Relaxed point defects in Ag2GeTe2S (Cmc21)

Each is one defect in a periodic cell, named by the atoms that it adds and removes. Nearby atoms may have rearranged, and its site needn't be the most stable one. Unless it was free, the lattice is the bulk crystal's, which may come from another functional.

One interstitial C atom (Ag16CGe8S8Te16), loosely relaxed in r2SCAN+rVV10:
49
Lattice="0 -7.3516 6.824 0 -7.3516 -6.824 13.1022 0 0" pbc="T T T"
S 6.57 -6.264 -4.41
Te 4.414 -9.57 -4.122
Te 8.715 -9.541 -4.125
Te 2.066 -5.832 -4.04
Te 11.043 -5.85 -4.018
Ag 1.777 -8.514 -3.554
Ag 11.388 -8.522 -3.572
Ge 6.556 -8.374 -3.463
Ag 4.666 -4.933 -3.483
Ag 8.458 -4.94 -3.405
Ge 13.1 -4.514 -3.197
C 13.091 -4.322 -1.171
S 0.009 -12.102 -1.086
S 6.512 -8.297 -1.049
Te 10.893 -9.091 -0.908
Te 2.205 -9.045 -0.872
Te 11.002 -1.288 -0.778
Te 4.43 -12.435 -0.663
Te 4.437 -5.018 -0.736
Te 8.692 -5.027 -0.671
Te 2.115 -1.286 -0.719
Te 8.68 -12.419 -0.642
S 13.06 -5.744 -0.402
Ge 0 -2.61 -0.191
Ge 6.556 -13.649 0.013
Ge 0.002 -10.028 -0.042
Ag 8.165 -9.788 0.027
Ge 6.553 -6.219 0
Ag 4.63 -2.366 -0.043
Ag 8.494 -2.345 -0.046
Ag 1.809 -13.35 0.072
Ag 11.304 -13.366 0.088
Ag 4.883 -9.81 0.076
Ag 2.307 -6.563 0.149
Ag 10.755 -6.675 0.246
S 0.029 -2.669 2.238
S 0.002 -9.895 2.365
S 6.573 -6.301 2.409
Te 8.676 -9.626 2.703
Te 4.407 -9.6 2.757
Te 2.234 -5.852 2.779
Te 10.869 -5.82 2.826
Ag 11.231 -8.509 3.279
Ge 0.014 -4.732 3.299
Ag 1.838 -8.51 3.366
Ge 6.556 -8.408 3.427
Ag 4.853 -4.824 3.466
Ag 8.241 -4.779 3.491
S 6.557 -8.408 5.839

One interstitial C atom (Ag16CGe8S8Te16, charge -2), loosely relaxed in r2SCAN+rVV10:
49
Lattice="0 -7.3516 6.824 0 -7.3516 -6.824 13.1022 0 0" pbc="T T T"
S 6.572 -6.22 -4.346
Te 2.056 -5.869 -4.121
Te 11.066 -5.897 -4.069
Te 4.34 -9.524 -3.84
Te 8.774 -9.506 -3.83
Ag 4.619 -4.83 -3.599
Ag 8.514 -4.786 -3.602
Ag 1.554 -8.467 -3.473
Ag 11.601 -8.5 -3.428
Ge 6.553 -8.338 -3.41
Ge 0.007 -4.544 -3.237
C 13.098 -4.329 -1.224
S 13.088 -12.126 -1.08
S 6.52 -8.158 -1.08
Te 2.209 -9.105 -0.867
Te 4.333 -4.954 -0.866
Te 8.74 -4.915 -0.857
Te 8.563 -12.527 -0.755
Te 10.866 -9.161 -0.847
Te 2.107 -1.284 -0.815
Te 11.009 -1.271 -0.832
Te 4.519 -12.521 -0.723
S 13.078 -5.74 -0.396
S 6.543 -1.333 -0.382
Ge 0.002 -2.598 -0.261
Ge 6.543 -5.996 -0.184
Ag 1.89 -13.334 -0.017
Ag 11.175 -13.32 0.023
Ge -0.001 -10.056 -0.005
Ag 4.996 -9.872 0.048
Ag 7.991 -9.904 0.011
Ge 6.544 -13.87 0.141
Ag 10.677 -6.64 0.135
Ag 2.375 -6.621 0.193
Ag 4.398 -2.456 0.257
Ag 8.719 -2.405 0.263
S 6.544 -6.199 2.039
S 0.024 -2.74 2.171
S 0.033 -9.896 2.41
Te 8.549 -9.475 2.634
Te 4.619 -9.497 2.713
Te 2.265 -5.872 2.817
Te 10.844 -5.903 2.791
Ag 2.078 -8.621 3.211
Ag 11.094 -8.645 3.191
Ag 8.163 -4.835 3.333
Ge 13.097 -4.795 3.269
Ag 4.978 -4.836 3.385
Ge 6.596 -7.99 3.792

One interstitial C atom (Ag16CGe8S8Te16, charge -1, atomic moments summing to 0.6 μB), loosely relaxed in r2SCAN+rVV10:
49
Lattice="0 -7.3516 6.824 0 -7.3516 -6.824 13.1022 0 0" pbc="T T T"
S 6.565 -6.289 -4.391
Te 4.398 -9.58 -4.118
Te 8.703 -9.579 -4.12
Te 2.035 -5.867 -4.047
Te 11.076 -5.891 -4.021
Ag 11.41 -8.569 -3.509
Ag 1.732 -8.537 -3.477
Ge 6.55 -8.406 -3.466
Ag 4.61 -4.978 -3.515
Ag 8.509 -4.971 -3.454
Ge 13.1 -4.484 -3.2
C 13.094 -4.261 -1.243
S 0.013 -12.061 -1.095
S 6.504 -8.275 -1.061
S 6.565 -1.074 -0.957
Te 10.855 -9.096 -0.864
Te 2.243 -9.025 -0.811
Te 4.409 -5.006 -0.751
Te 11.015 -1.23 -0.782
Te 4.44 -12.446 -0.65
Te 8.688 -5.026 -0.696
Te 2.101 -1.236 -0.732
Te 8.684 -12.408 -0.606
S 13.087 -5.766 -0.524
Ge 0.001 -2.6 -0.231
Ge 0.005 -9.988 -0.07
Ag 8.564 -2.341 -0.053
Ge 6.565 -13.663 0.03
Ag 8.115 -9.784 0.044
Ge 6.534 -6.182 -0.022
Ag 4.573 -2.35 -0.041
Ag 1.797 -13.318 0.075
Ag 11.332 -13.33 0.095
Ag 4.914 -9.821 0.073
Ag 10.777 -6.593 0.202
Ag 2.316 -6.496 0.197
S 0.033 -2.692 2.226
S 13.09 -9.894 2.329
S 6.568 -6.328 2.412
Te 4.415 -9.63 2.749
Te 8.673 -9.637 2.709
Te 10.856 -5.829 2.842
Te 2.264 -5.874 2.858
Ag 1.849 -8.553 3.335
Ag 11.219 -8.52 3.269
Ge 0.02 -4.757 3.273
Ge 6.554 -8.421 3.444
Ag 4.901 -4.815 3.493
Ag 8.202 -4.805 3.536

One interstitial C atom (Ag16CGe8S8Te16, charge +1, atomic moments summing to 0.7 μB), loosely relaxed in r2SCAN+rVV10:
49
Lattice="0 -7.3516 6.824 0 -7.3516 -6.824 13.1022 0 0" pbc="T T T"
S 6.579 -6.269 -4.396
Te 2.203 -5.91 -4.4
Te 10.963 -5.896 -4.303
S 0.001 -9.88 -4.224
Te 8.681 -9.602 -4.17
Te 4.434 -9.595 -4.147
Ge 0.054 -4.665 -3.808
Ag 11.165 -8.476 -3.405
Ag 1.939 -8.446 -3.401
Ge 6.561 -8.385 -3.443
Ag 4.691 -4.931 -3.396
Ag 8.454 -4.921 -3.358
S 13.086 -5.44 -1.53
S 13.051 -11.944 -1.013
S 6.531 -8.373 -1.04
Te 11.016 -1.622 -0.76
Te 4.403 -12.481 -0.747
Te 10.875 -8.669 -0.69
Te 2.211 -8.637 -0.686
Te 4.376 -5.09 -0.679
Te 2.045 -1.586 -0.704
Te 8.704 -12.458 -0.646
Te 8.718 -5.096 -0.644
Ag 1.731 -13.577 -0.279
Ag 11.324 -13.638 -0.175
Ge 0 -9.776 -0.133
Ag 4.674 -2.415 -0.06
Ag 8.382 -2.415 -0.072
Ge 6.543 -13.635 0.013
Ag 4.756 -9.847 -0.017
Ag 8.299 -9.806 0.001
Ge 6.544 -6.273 -0.031
C 13.068 -4.711 -0.01
Ag 1.711 -6.074 0.26
Ag 11.365 -6.145 0.305
Ge 13.08 -2.772 0.269
S 0.039 -9.871 2.239
S 6.594 -6.329 2.37
Te 4.425 -9.629 2.715
Te 8.69 -9.624 2.719
Te 2.197 -5.864 2.889
Te 10.9 -5.903 2.935
Ag 11.291 -8.607 3.345
Ag 1.869 -8.567 3.395
Ge 6.557 -8.417 3.41
Ag 4.898 -4.836 3.405
Ag 8.252 -4.827 3.495
Ge 13.092 -4.669 3.476
S 6.532 -8.381 5.815

One interstitial Na atom (Ag16Ge8NaS8Te16, charge +1), loosely relaxed in r2SCAN+rVV10:
49
Lattice="0 -7.3516 6.824 0 -7.3516 -6.824 13.1022 0 0" pbc="T T T"
S 6.564 -6.319 -4.378
Te 10.961 -5.958 -4.069
Te 2.144 -5.948 -4.096
Te 4.359 -9.604 -4.035
Te 8.749 -9.591 -4.049
Ag 11.438 -8.563 -3.358
Ge 6.554 -8.426 -3.416
Ag 4.71 -4.923 -3.412
Ag 8.404 -4.914 -3.379
Ge 0.003 -4.755 -3.422
Ag 1.696 -8.545 -3.332
S 13.096 -12.039 -1.003
S 6.53 -8.464 -1.003
S 13.093 -4.697 -1.018
S 6.55 -1.108 -0.895
Te 2.05 -1.317 -0.754
Te 11.057 -1.327 -0.792
Te 4.423 -12.481 -0.675
Te 10.967 -8.745 -0.673
Te 4.437 -5.079 -0.678
Te 8.7 -12.479 -0.635
Te 2.138 -8.741 -0.648
Te 8.679 -5.076 -0.649
Ge 6.557 -13.67 0.039
Ag 1.824 -13.391 0.015
Ag 11.3 -13.423 0.048
Ge 13.1 -9.952 0.008
Ag 4.678 -9.823 0.025
Ag 8.412 -9.806 -0.032
Ge 6.554 -6.385 -0.039
Ag 1.834 -6.063 -0.045
Ag 11.276 -6.078 0
Ge -0.001 -2.613 -0.006
Ag 4.466 -2.306 -0.024
Ag 8.639 -2.292 -0.035
Na 6.561 -3.731 1.321
S 0.006 -10.017 2.397
S 6.567 -6.364 2.44
S 0.024 -2.677 2.388
Te 8.678 -9.635 2.706
Te 2.132 -5.951 2.684
Te 10.969 -5.945 2.721
Te 4.412 -9.629 2.756
Ag 1.839 -8.601 3.339
Ag 11.245 -8.615 3.293
Ag 4.679 -4.972 3.429
Ge 0.007 -4.764 3.412
Ge 6.555 -8.47 3.486
Ag 8.429 -4.95 3.472

One interstitial Na atom (Ag16Ge8NaS8Te16, charge -1), loosely relaxed in r2SCAN+rVV10:
49
Lattice="0 -7.3516 6.824 0 -7.3516 -6.824 13.1022 0 0" pbc="T T T"
S 6.543 -6.413 -4.416
Te 4.305 -9.627 -4.229
Te 8.798 -9.601 -4.23
Te 2.178 -5.845 -4.001
Te 10.939 -5.837 -4.024
Ge 6.546 -8.558 -3.572
Ag 1.745 -8.51 -3.354
Ag 4.893 -4.778 -3.381
Ag 8.225 -4.81 -3.389
Ge 0.008 -4.694 -3.373
Ag 11.364 -8.484 -3.35
S 6.557 -8.635 -1.327
S 0 -11.985 -1.025
S 13.083 -4.682 -0.966
Te 2.075 -1.318 -0.789
Te 11.032 -1.328 -0.821
S 6.54 -1.143 -0.838
Te 4.585 -5.294 -0.716
Te 8.521 -5.245 -0.706
Te 2.153 -8.682 -0.641
Te 10.975 -8.685 -0.642
Te 4.313 -12.528 -0.39
Te 8.782 -12.542 -0.362
Ag 4.467 -2.57 -0.181
Ag 8.622 -2.519 -0.166
Ag 4.721 -9.801 -0.092
Ag 8.403 -9.809 -0.116
Ag 1.965 -5.944 -0.131
Ag 11.11 -5.94 -0.085
Ge 6.54 -13.682 0.041
Ge 0.014 -9.9 0.013
Ge 0.001 -2.571 -0.031
Ag 1.594 -13.5 0.177
Ag 11.518 -13.518 0.151
Ge 6.576 -6.895 0.358
Na 6.553 -4.005 1.363
S 0.021 -9.949 2.42
S 13.098 -2.606 2.391
Te 2.125 -5.881 2.635
Te 4.518 -9.504 2.684
Te 8.587 -9.517 2.668
Te 10.963 -5.899 2.671
S 6.568 -6.052 3.182
Ag 11.181 -8.58 3.251
Ag 1.934 -8.547 3.283
Ge 13.097 -4.726 3.378
Ge 6.558 -8.229 3.631
Ag 4.456 -4.782 3.741
Ag 8.652 -4.748 3.774

One interstitial Na atom (Ag16Ge8NaS8Te16, atomic moments summing to 0.7 μB), loosely relaxed in r2SCAN+rVV10:
49
Lattice="0 -7.3516 6.824 0 -7.3516 -6.824 13.1022 0 0" pbc="T T T"
S 6.558 -6.376 -4.417
Te 4.321 -9.622 -4.153
Te 8.788 -9.603 -4.153
Te 2.148 -5.927 -4.057
Te 10.969 -5.938 -4.059
Ge 6.55 -8.51 -3.538
Ag 4.763 -4.853 -3.49
Ag 8.363 -4.854 -3.477
Ge 0.004 -4.732 -3.398
Ag 1.693 -8.552 -3.328
Ag 11.45 -8.549 -3.328
S 6.53 -8.54 -1.238
S 13.094 -11.996 -1.052
S 13.088 -4.718 -0.995
S 6.552 -1.119 -0.851
Te 4.52 -5.159 -0.763
Te 2.058 -1.327 -0.796
Te 11.048 -1.344 -0.843
Te 10.961 -8.714 -0.65
Te 8.589 -5.143 -0.746
Te 2.154 -8.714 -0.639
Te 4.338 -12.514 -0.485
Te 8.768 -12.515 -0.437
Ag 8.366 -9.797 -0.114
Ag 1.946 -5.994 -0.107
Ag 11.145 -5.996 -0.054
Ag 4.468 -2.442 -0.112
Ag 8.639 -2.421 -0.1
Ge 6.547 -13.658 0.035
Ge 0.003 -9.921 -0.001
Ag 4.729 -9.805 -0.047
Ge -0.001 -2.612 -0.048
Ag 1.628 -13.478 0.1
Ag 11.488 -13.515 0.096
Ge 6.556 -6.619 0.133
Na 6.562 -3.889 1.349
S 0.014 -9.993 2.401
S 0.015 -2.664 2.361
Te 2.14 -5.934 2.649
Te 4.487 -9.539 2.704
Te 8.61 -9.546 2.653
Te 10.954 -5.928 2.692
S 6.573 -6.17 2.922
Ag 11.197 -8.609 3.231
Ag 1.897 -8.593 3.285
Ge 0.004 -4.769 3.358
Ge 6.562 -8.321 3.598
Ag 4.549 -4.865 3.64
Ag 8.557 -4.826 3.695

One interstitial Co atom (Ag16CoGe8S8Te16, charge +3), loosely relaxed in r2SCAN+rVV10:
49
Lattice="0 -7.3516 6.824 0 -7.3516 -6.824 13.1022 0 0" pbc="T T T"
Co 3.207 -7.841 -5.468
S 6.701 -6.293 -4.492
Te 2.402 -5.886 -4.231
Te 8.695 -9.672 -4.134
Te 4.291 -9.521 -4.061
Te 10.973 -5.966 -4.102
Ge 6.609 -8.366 -3.483
Ag 11.233 -8.596 -3.379
Ag 1.562 -8.426 -3.365
Ge 0.037 -4.84 -3.374
Ag 8.425 -4.823 -3.384
Ag 5.022 -4.881 -3.314
S 6.55 -8.357 -1.062
S 13.065 -12.063 -0.955
S 13.065 -4.759 -0.952
Te 4.428 -12.398 -0.754
Te 8.715 -12.378 -0.739
Te 10.953 -8.789 -0.67
Te 2.135 -8.739 -0.737
Te 4.364 -5.075 -0.685
Te 8.684 -5.026 -0.681
Te 10.936 -1.414 -0.705
Te 2.112 -1.444 -0.613
Ge 6.592 -13.591 -0.068
Ag 1.796 -13.451 -0.078
Ag 11.211 -13.472 0.006
Ge 0.009 -9.946 0.046
Ag 8.342 -9.757 -0.022
Ag 4.731 -9.738 -0.03
Ge 6.551 -6.264 -0.049
Ag 11.21 -6.14 0.023
Ag 4.724 -2.451 0.029
Ag 8.319 -2.37 -0.004
Ag 1.778 -6.142 0.058
Ge 12.99 -2.693 0.083
S 0.113 -10.059 2.435
S 6.549 -6.312 2.357
S 13.016 -2.705 2.464
Te 4.467 -9.675 2.696
Te 8.748 -9.556 2.665
Te 10.958 -6.043 2.749
Te 2.137 -5.939 2.749
Ag 11.386 -8.68 3.44
Ag 1.974 -8.599 3.36
Ge 6.587 -8.406 3.372
Ag 4.695 -4.964 3.365
Ag 8.394 -4.96 3.373
Ge 13.063 -4.801 3.452
S 6.511 -8.349 5.785

One interstitial Co atom (Ag16CoGe8S8Te16, charge +1, atomic moments summing to 1.9 μB), loosely relaxed in r2SCAN+rVV10:
49
Lattice="0 -7.3516 6.824 0 -7.3516 -6.824 13.1022 0 0" pbc="T T T"
S 0.008 -9.966 -4.361
Te 8.51 -9.409 -4.384
Te 4.586 -9.351 -4.347
Te 2.136 -5.896 -4.107
Te 10.944 -5.888 -4.084
S 6.569 -5.924 -3.88
Ag 11.144 -8.582 -3.568
Ag 1.921 -8.569 -3.484
Ge 13.099 -4.717 -3.412
Ge 6.57 -8.148 -3.187
Ag 4.484 -4.746 -3.034
Ag 8.613 -4.691 -3.003
S 13.081 -4.682 -0.99
S 0.006 -12.121 -0.919
Te 4.599 -12.655 -0.762
Te 10.998 -8.788 -0.824
S 6.568 -8.502 -0.82
Ag 4.48 -2.764 -0.793
Ag 8.576 -2.717 -0.769
Te 8.537 -12.647 -0.711
Te 2.104 -8.759 -0.748
Te 2.11 -1.329 -0.629
Te 10.998 -1.336 -0.629
Te 4.245 -5.422 -0.395
Te 8.851 -5.376 -0.365
Ag 4.584 -9.981 -0.16
Ag 8.539 -9.979 -0.135
Ag 2.04 -13.3 -0.034
Ag 11.108 -13.32 -0.003
Ge 13.101 -10.006 -0.02
Ge 6.554 -6.36 0.109
Ge 0.004 -2.613 0.054
Ag 11.589 -6.316 0.23
Ag 1.47 -6.273 0.262
Ge 6.554 -13.798 0.582
Co 6.558 -1.428 0.783
S 13.1 -9.955 2.405
S 6.547 -6.333 2.454
Te 4.348 -9.651 2.563
Te 8.799 -9.603 2.571
Te 10.93 -5.857 2.85
Te 2.191 -5.856 2.866
Ge 6.563 -8.521 3.183
Ag 4.784 -4.621 3.345
Ag 1.824 -8.552 3.442
Ag 8.317 -4.674 3.392
Ag 11.332 -8.522 3.466
Ge 0.008 -4.705 3.511
S 6.498 -8.765 5.47

One interstitial Co atom (Ag16CoGe8S8Te16, charge -1, atomic moments summing to 1.9 μB), loosely relaxed in r2SCAN+rVV10:
49
Lattice="0 -7.3516 6.824 0 -7.3516 -6.824 13.1022 0 0" pbc="T T T"
S 6.567 -6.067 -4.238
Te 2.112 -5.969 -4.231
Te 10.993 -5.999 -4.183
Te 4.229 -9.528 -3.683
Te 8.901 -9.497 -3.711
Ge 0.001 -4.769 -3.462
Ag 4.519 -4.732 -3.463
Ag 8.602 -4.708 -3.455
Ge 6.567 -8.192 -3.369
Ag 1.521 -8.458 -3.275
Ag 11.656 -8.49 -3.255
S 13.076 -12.085 -0.973
S 6.555 -8.331 -1.045
S 13.095 -4.781 -1.002
Te 4.548 -12.693 -0.886
Te 8.536 -12.692 -0.887
Te 4.343 -5.115 -0.769
Te 8.757 -5.092 -0.755
Te 2.102 -1.423 -0.778
Te 11.01 -1.417 -0.793
Te 2.12 -8.777 -0.624
Te 10.962 -8.796 -0.625
Ag 1.952 -13.419 -0.174
Ag 4.735 -9.997 -0.229
Ag 8.336 -10.012 -0.213
Ag 11.109 -13.415 -0.124
Ge 6.553 -6.207 -0.11
Ge -0.001 -2.66 -0.042
S 6.537 -1.403 0.011
Ge 13.095 -9.998 0.056
Ag 1.801 -6.12 0.141
Ag 11.291 -6.13 0.127
Ge 6.546 -13.854 0.272
Ag 8.824 -2.603 0.348
Ag 4.263 -2.641 0.376
Co 6.555 -2.556 1.939
S 6.557 -6.386 2.151
S 0.038 -2.745 2.343
S 0.014 -9.989 2.451
Te 4.576 -9.535 2.485
Te 8.552 -9.512 2.48
Te 2.188 -5.985 2.849
Te 10.894 -5.983 2.836
Ag 8.11 -4.754 3.113
Ag 4.998 -4.793 3.15
Ag 2.079 -8.76 3.272
Ag 11.061 -8.753 3.257
Ge 13.094 -4.83 3.415
Ge 6.555 -8.242 3.737

One interstitial Co atom (Ag16CoGe8S8Te16, atomic moments summing to 2.7 μB), relaxed in r2SCAN+rVV10:
49
Lattice="0 -7.3516 6.824 0 -7.3516 -6.824 13.1022 0 0" pbc="T T T"
S 0.022 -9.943 -4.389
Te 4.58 -9.375 -4.307
Te 8.512 -9.421 -4.316
Te 2.142 -5.87 -4.133
Te 10.934 -5.863 -4.108
S 6.571 -5.89 -3.849
Ag 11.164 -8.553 -3.607
Ag 1.929 -8.54 -3.509
Ge 13.095 -4.715 -3.443
Ge 6.558 -8.092 -3.178
Ag 4.468 -4.699 -3.025
Ag 8.634 -4.641 -2.993
S 6.558 -1.752 -1.361
S 13.079 -4.673 -1.018
S 13.095 -12.111 -0.942
Te 2.115 -8.764 -0.768
Te 11.013 -8.772 -0.848
S 6.543 -8.501 -0.839
Te 4.618 -12.684 -0.731
Te 8.495 -12.608 -0.674
Te 2.101 -1.298 -0.672
Te 11.037 -1.293 -0.682
Ag 4.391 -2.784 -0.633
Ag 8.738 -2.745 -0.578
Te 4.221 -5.47 -0.406
Te 8.861 -5.443 -0.379
Ag 4.591 -10.008 -0.163
Ag 8.536 -9.92 -0.151
Ag 2.031 -13.263 -0.064
Ag 11.069 -13.264 -0.031
Ge 0.002 -9.993 -0.049
Ge 0.014 -2.602 0.026
Ge 6.543 -6.364 0.109
Ag 1.454 -6.285 0.242
Ag 11.608 -6.315 0.224
Ge 6.57 -13.891 0.616
Co 6.543 -1.563 0.767
S 0.003 -9.948 2.376
S 6.534 -6.337 2.465
Te 4.34 -9.62 2.561
Te 8.785 -9.565 2.567
Te 2.188 -5.825 2.842
Te 10.916 -5.809 2.826
Ge 6.551 -8.526 3.233
Ag 1.826 -8.525 3.401
Ag 11.322 -8.493 3.398
Ag 8.256 -4.685 3.448
Ag 4.819 -4.634 3.411
Ge 0.003 -4.688 3.485

One interstitial Co atom (Ag16CoGe8S8Te16, charge +2, atomic moments summing to 2.7 μB), loosely relaxed in r2SCAN+rVV10:
49
Lattice="0 -7.3516 6.824 0 -7.3516 -6.824 13.1022 0 0" pbc="T T T"
Co 3.322 -7.71 -5.556
S 6.689 -6.302 -4.45
Te 8.69 -9.671 -4.108
Te 4.452 -9.563 -4.13
Te 10.938 -5.989 -4.074
Te 2.243 -5.881 -3.995
Ge 13.048 -4.755 -3.453
Ag 1.772 -8.594 -3.366
Ag 11.251 -8.637 -3.41
Ge 6.648 -8.351 -3.388
Ag 4.954 -4.904 -3.357
Ag 8.413 -4.842 -3.348
S 13.028 -12.043 -0.984
S 6.517 -8.365 -0.998
S 13.076 -4.712 -1.044
Te 4.403 -12.541 -0.659
Te 8.716 -12.382 -0.698
Te 2.148 -8.777 -0.67
Te 10.942 -8.768 -0.694
Te 4.39 -5.087 -0.687
Te 2.038 -1.387 -0.739
Te 10.939 -1.396 -0.703
Te 8.696 -5.075 -0.647
Ag 1.773 -6.125 -0.052
Ag 4.693 -2.434 -0.091
Ge 6.627 -13.635 -0.038
Ag 11.226 -13.463 0.039
Ge 13.083 -9.935 0.007
Ag 4.715 -9.843 -0.034
Ag 8.344 -9.747 -0.009
Ge 6.547 -6.255 0.013
Ag 11.275 -6.126 -0.02
Ge 13.01 -2.656 0.04
Ag 8.374 -2.416 0.001
Ag 1.688 -13.372 0.068
S 0.046 -9.994 2.412
S 6.551 -6.3 2.418
S 13.084 -2.667 2.43
Te 4.471 -9.668 2.701
Te 8.718 -9.585 2.69
Te 10.972 -5.995 2.705
Te 2.128 -5.913 2.66
Ag 1.967 -8.571 3.27
Ag 11.306 -8.629 3.421
Ge 6.581 -8.409 3.389
Ag 4.643 -5.012 3.435
Ag 8.427 -4.972 3.41
Ge 13.083 -4.778 3.414
S 6.575 -8.383 5.796
